Relaxed structures: Fd-3m C(100) on P4/nmm LaCuOS(001)

5 cells of C(100) on 2 of LaCuOS(001), with [031] along [110]; the film is strained by −0.4% and −0.4% in the plane and +0.1% along its normal. The learned potential PET-MAD placed the film on the substrate, for up to three pairs of terminations. DFT then relaxed up to 6 Å on each side of the interface, with the rest of the substrate held and the rest of the film rigid, and the same atoms of each slab alone.

The interface (C80Cu12H10La12O12S12), relaxed in r2SCAN+rVV10:
138
Lattice="3.9645 3.9645 0 -3.9645 3.9645 0 0 0 53.76" pbc="T T F"
Cu -0.006 3.955 6.714
Cu -0.006 7.919 6.714
S 0.002 1.972 7.499
S 0.002 5.936 7.499
La -1.98 3.966 9.251
La 1.984 3.966 9.251
O -1.981 1.983 10.508
O -3.962 3.965 10.49
O 0.003 3.965 10.49
O -1.981 5.948 10.508
La 0.002 1.982 11.769
La 0.002 5.947 11.769
S -1.982 3.965 13.362
S 1.982 3.965 13.362
Cu 0 0 14.71
Cu -1.982 1.982 14.71
Cu 1.982 1.982 14.71
Cu 0 3.965 14.71
S 0 1.982 16.058
S 0 5.947 16.058
La -1.982 3.965 17.676
La 1.982 3.965 17.676
O 0 0 18.942
O -1.982 1.982 18.942
O 1.982 1.982 18.942
O 0 3.965 18.942
La 0 1.982 20.208
La 0 5.947 20.208
S -1.982 3.965 21.826
S 1.982 3.965 21.826
Cu 0 0 23.174
Cu -1.982 1.982 23.174
Cu 1.982 1.982 23.174
Cu 0 3.965 23.174
S 0 1.982 24.522
S 0 5.947 24.522
La 1.959 3.972 26.098
La -1.984 3.974 26.183
O 1.959 2.021 27.417
O 0.022 3.969 27.41
O 3.918 3.983 27.379
O 1.98 5.926 27.42
La -0.022 5.977 28.636
La -0.024 1.964 28.713
S -1.996 3.942 29.96
S 2.616 4.184 31.168
Cu -1.416 5.41 31.5
Cu 1.394 6.2 31.456
C 3.516 4.386 32.816
C -0.084 5.838 32.772
C -2.779 4.947 32.883
C -1.212 2.824 32.953
C 0.159 3.287 33.035
C 0.262 4.662 33.645
C -0.406 7.029 33.633
C -1.169 1.487 33.691
C 1.034 2.248 33.697
C -2.062 3.884 33.716
C 2.283 2.696 34.523
C 1.525 5.027 34.514
C -3.22 3.413 34.607
C -0.913 4.317 34.639
C -0.077 1.849 34.695
C 1.904 3.861 35.442
C 0.332 0.662 35.518
C -0.487 3.075 35.517
C -1.275 5.482 35.484
C 1.121 6.209 35.469
C -1.669 2.664 36.385
C 0.714 3.47 36.373
C 3.091 4.245 36.375
C -2.453 5.052 36.389
C -0.077 5.843 36.373
C -1.266 1.48 37.269
C 1.112 2.273 37.269
C -2.059 3.859 37.269
C 0.319 4.652 37.269
C -0.474 7.031 37.269
C -0.077 1.877 38.16
C 2.302 2.67 38.16
C -3.249 3.463 38.16
C -0.87 4.256 38.16
C 1.509 5.049 38.16
C 0.319 0.688 39.05
C -0.474 3.066 39.05
C 1.905 3.859 39.05
C -1.266 5.445 39.05
C 1.112 6.238 39.05
C -1.663 2.67 39.941
C 0.716 3.463 39.941
C 3.095 4.256 39.941
C -2.456 5.048 39.941
C -0.077 5.841 39.941
C -1.266 1.48 40.832
C 1.112 2.273 40.832
C -2.059 3.859 40.832
C 0.319 4.652 40.832
C -0.474 7.031 40.832
C -0.077 1.877 41.723
C 2.302 2.67 41.723
C -3.249 3.463 41.723
C -0.87 4.256 41.723
C 1.509 5.049 41.723
C 0.319 0.687 42.61
C -0.474 3.066 42.61
C 1.905 3.859 42.61
C -1.267 5.445 42.61
C 1.112 6.237 42.61
C -1.663 2.67 43.499
C 0.715 3.463 43.499
C 3.094 4.256 43.499
C -2.456 5.049 43.499
C -0.077 5.841 43.499
C -1.27 1.48 44.382
C 1.109 2.273 44.382
C -2.062 3.859 44.382
C 0.316 4.652 44.382
C -0.477 7.031 44.382
C -0.082 1.876 45.283
C 2.296 2.669 45.283
C -3.254 3.462 45.283
C -0.875 4.255 45.283
C 1.503 5.048 45.283
C 0.459 0.735 46.118
C -0.334 3.114 46.118
C 2.045 3.907 46.118
C -1.127 5.493 46.118
C 1.252 6.286 46.118
H -1.756 2.637 46.365
H 0.623 3.43 46.365
H 3.002 4.223 46.365
H -2.549 5.016 46.365
H -0.17 5.809 46.365
H 0.088 0.616 47.136
H -0.705 2.995 47.136
H 1.674 3.788 47.136
H -1.498 5.373 47.136
H 0.881 6.166 47.136

The strained slab of Fd-3m C(100) alone (C80H10), relaxed in r2SCAN+rVV10:
90
Lattice="3.9645 3.9645 0 -3.9645 3.9645 0 0 0 28" pbc="T T F"
C -0.307 5.858 6.818
C -0.401 0.504 7.008
C 0.905 0.95 7.015
C -1.227 2.909 7.006
C 0.08 3.353 7.02
C 0.185 4.739 7.633
C -0.474 7.055 7.649
C -1.257 1.556 7.688
C 0.937 2.302 7.693
C -2.143 3.914 7.694
C 2.196 2.732 8.522
C 1.446 5.093 8.519
C -3.285 3.442 8.642
C -1.004 4.386 8.639
C -0.16 1.93 8.729
C 1.826 3.915 9.437
C 0.253 0.719 9.541
C -0.565 3.144 9.536
C -1.362 5.539 9.493
C 1.048 6.259 9.496
C -1.744 2.721 10.405
C 0.64 3.531 10.385
C 3.011 4.299 10.385
C -2.534 5.107 10.406
C -0.156 5.895 10.387
C -1.346 1.536 11.285
C 1.033 2.329 11.285
C -2.139 3.914 11.285
C 0.24 4.707 11.285
C -0.553 7.086 11.285
C -0.157 1.932 12.176
C 2.222 2.725 12.176
C -3.328 3.518 12.176
C -0.949 4.311 12.176
C 1.429 5.104 12.176
C 0.24 0.743 13.066
C -0.553 3.121 13.066
C 1.826 3.914 13.066
C -1.346 5.5 13.066
C 1.033 6.293 13.066
C -1.742 2.725 13.957
C 0.636 3.518 13.957
C 3.015 4.311 13.957
C -2.535 5.104 13.957
C -0.157 5.897 13.957
C -1.346 1.536 14.848
C 1.033 2.329 14.848
C -2.139 3.914 14.848
C 0.24 4.707 14.848
C -0.553 7.086 14.848
C -0.157 1.932 15.739
C 2.222 2.725 15.739
C -3.328 3.518 15.739
C -0.949 4.311 15.739
C 1.429 5.104 15.739
C 0.239 0.742 16.626
C -0.554 3.121 16.626
C 1.825 3.914 16.626
C -1.347 5.5 16.626
C 1.032 6.293 16.626
C -1.743 2.725 17.515
C 0.636 3.518 17.515
C 3.015 4.311 17.515
C -2.536 5.104 17.515
C -0.157 5.897 17.515
C -1.349 1.535 18.398
C 1.03 2.328 18.398
C -2.142 3.914 18.398
C 0.237 4.707 18.398
C -0.556 7.086 18.398
C -0.162 1.932 19.299
C 2.217 2.724 19.299
C -3.334 3.517 19.299
C -0.955 4.31 19.299
C 1.424 5.103 19.299
C 0.379 0.791 20.134
C -0.413 3.169 20.134
C 1.965 3.962 20.134
C -1.206 5.548 20.134
C 1.172 6.341 20.134
H -1.835 2.693 20.381
H 0.543 3.485 20.381
H 2.922 4.278 20.381
H -2.628 5.071 20.381
H -0.25 5.864 20.381
H 0.008 0.671 21.152
H -0.785 3.05 21.152
H 1.594 3.843 21.152
H -1.577 5.429 21.152
H 0.801 6.222 21.152
